Relaxed crystal structures

KLaGeSe4 (P21), relaxed in r2SCAN:
{"group": "P2_1", "cell": {"a": 6.96, "b": 7.123, "c": 9.045, "beta": 107.57}, "sites": [["K", "2a", 0.2443, 0, 0.4378], ["La", "2a", 0.2682, 0.0074, 0.9456], ["Ge", "2a", 0.2803, 0.4751, 0.1823], ["Se", "2a", 0.0826, 0.4708, 0.3489], ["Se", "2a", 0.0814, 0.4238, 0.9232], ["Se", "2a", 0.4742, 0.7349, 0.7668], ["Se", "2a", 0.483, 0.7467, 0.2178]]}

NaLaGeSe4 (P21), relaxed in r2SCAN:
{"group": "P2_1", "cell": {"a": 6.938, "b": 7.208, "c": 8.516, "beta": 104.89}, "sites": [["Na", "2a", 0.2216, 0.87, 0.4412], ["La", "2a", 0.2729, 0.0134, 0.9465], ["Ge", "2a", 0.2708, 0.4762, 0.1919], ["Se", "2a", 0.0583, 0.4911, 0.3636], ["Se", "2a", 0.0875, 0.4236, 0.9205], ["Se", "2a", 0.4878, 0.7384, 0.7551], ["Se", "2a", 0.47, 0.7468, 0.2261]]}

NaYGeS4 (P21), relaxed in r2SCAN:
{"group": "P2_1", "cell": {"a": 6.493, "b": 6.752, "c": 8.038, "beta": 105.25}, "sites": [["Na", "2a", 0.2157, 0.882, 0.4378], ["Y", "2a", 0.2742, 0.0189, 0.9485], ["Ge", "2a", 0.2673, 0.4787, 0.1855], ["S", "2a", 0.0508, 0.4898, 0.3521], ["S", "2a", 0.0701, 0.412, 0.922], ["S", "2a", 0.4852, 0.7452, 0.7657], ["S", "2a", 0.4692, 0.7486, 0.2121]]}

NaYGeSe4 (P21), relaxed in r2SCAN:
{"group": "P2_1", "cell": {"a": 6.76, "b": 7.081, "c": 8.434, "beta": 105.1}, "sites": [["Na", "2a", 0.2244, 0.874, 0.4405], ["Y", "2a", 0.2719, 0.0189, 0.9484], ["Ge", "2a", 0.2696, 0.48, 0.1829], ["Se", "2a", 0.0498, 0.4903, 0.3541], ["Se", "2a", 0.0679, 0.4102, 0.917], ["Se", "2a", 0.4788, 0.7419, 0.7671], ["Se", "2a", 0.4763, 0.7536, 0.2142]]}

NaYGeSe4 (P21/m), relaxed in r2SCAN:
{"group": "P2_1/m", "cell": {"a": 6.731, "b": 7.025, "c": 8.178, "beta": 106.22}, "sites": [["Na", "2e", 0.2221, 0.25, 0.0554], ["Y", "2e", 0.2256, 0.25, 0.5567], ["Ge", "2e", 0.7598, 0.25, 0.6843], ["Se", "2e", 0.5532, 0.25, 0.8668], ["Se", "2e", 0.5598, 0.25, 0.4003], ["Se", "4f", 0.0005, 0.0049, 0.2676]]}

LiLaGeS4 (P21), relaxed in r2SCAN:
{"group": "P2_1", "cell": {"a": 6.536, "b": 7.022, "c": 7.703, "beta": 97.19}, "sites": [["Li", "2a", 0.2231, 0.81, 0.5004], ["La", "2a", 0.2832, 0.0654, 0.9531], ["Ge", "2a", 0.2457, 0.5186, 0.2068], ["S", "2a", 0.0022, 0.546, 0.3774], ["S", "2a", 0.1109, 0.4677, 0.9323], ["S", "2a", 0.5156, 0.791, 0.7496], ["S", "2a", 0.4253, 0.7881, 0.2364]]}

LiLaGeS4 (P21/m), relaxed in r2SCAN:
{"group": "P2_1/m", "cell": {"a": 6.6, "b": 6.716, "c": 7.654, "beta": 92}, "sites": [["Li", "2e", 0.3876, 0.25, 0.4941], ["La", "2e", 0.2792, 0.25, 0.9552], ["Ge", "2e", 0.2131, 0.75, 0.2154], ["S", "2e", -0.0522, 0.75, 0.3705], ["S", "2e", 0.1342, 0.75, 0.9314], ["S", "4f", 0.4343, -0.0009, 0.2546]]}

NaLaSnSe4 (P21), relaxed in r2SCAN:
{"group": "P2_1", "cell": {"a": 7.146, "b": 7.442, "c": 8.56, "beta": 104.75}, "sites": [["Na", "2a", 0.219, 0.81, 0.4436], ["La", "2a", 0.2758, -0.0227, 0.9473], ["Sn", "2a", 0.2652, 0.436, 0.1919], ["Se", "2a", 0.0386, 0.4563, 0.37], ["Se", "2a", 0.062, 0.3621, 0.9115], ["Se", "2a", 0.4752, 0.696, 0.7615], ["Se", "2a", 0.4755, 0.7152, 0.2236]]}

KLaSnSe4 (P21), relaxed in r2SCAN:
{"group": "P2_1", "cell": {"a": 7.193, "b": 7.306, "c": 9.039, "beta": 107.47}, "sites": [["K", "2a", 0.25, 0.847, 0.4397], ["La", "2a", 0.2725, 0.8519, 0.9452], ["Sn", "2a", 0.2693, 0.3829, 0.1795], ["Se", "2a", 0.0611, 0.4001, 0.3548], ["Se", "2a", 0.0528, 0.462, 0.9104], ["Se", "2a", 0.5103, 0.606, 0.7843], ["Se", "2a", 0.532, 0.6277, 0.2304]]}

NaLuGeS4 (P21), relaxed in r2SCAN:
{"group": "P2_1", "cell": {"a": 6.418, "b": 6.691, "c": 8.022, "beta": 105.41}, "sites": [["Na", "2a", 0.2165, 0.885, 0.4377], ["Lu", "2a", 0.2734, 0.021, 0.9491], ["Ge", "2a", 0.2679, 0.4809, 0.1824], ["S", "2a", 0.0484, 0.4884, 0.3483], ["S", "2a", 0.064, 0.4122, 0.9202], ["S", "2a", 0.4813, 0.7462, 0.7712], ["S", "2a", 0.4736, 0.7518, 0.2084]]}
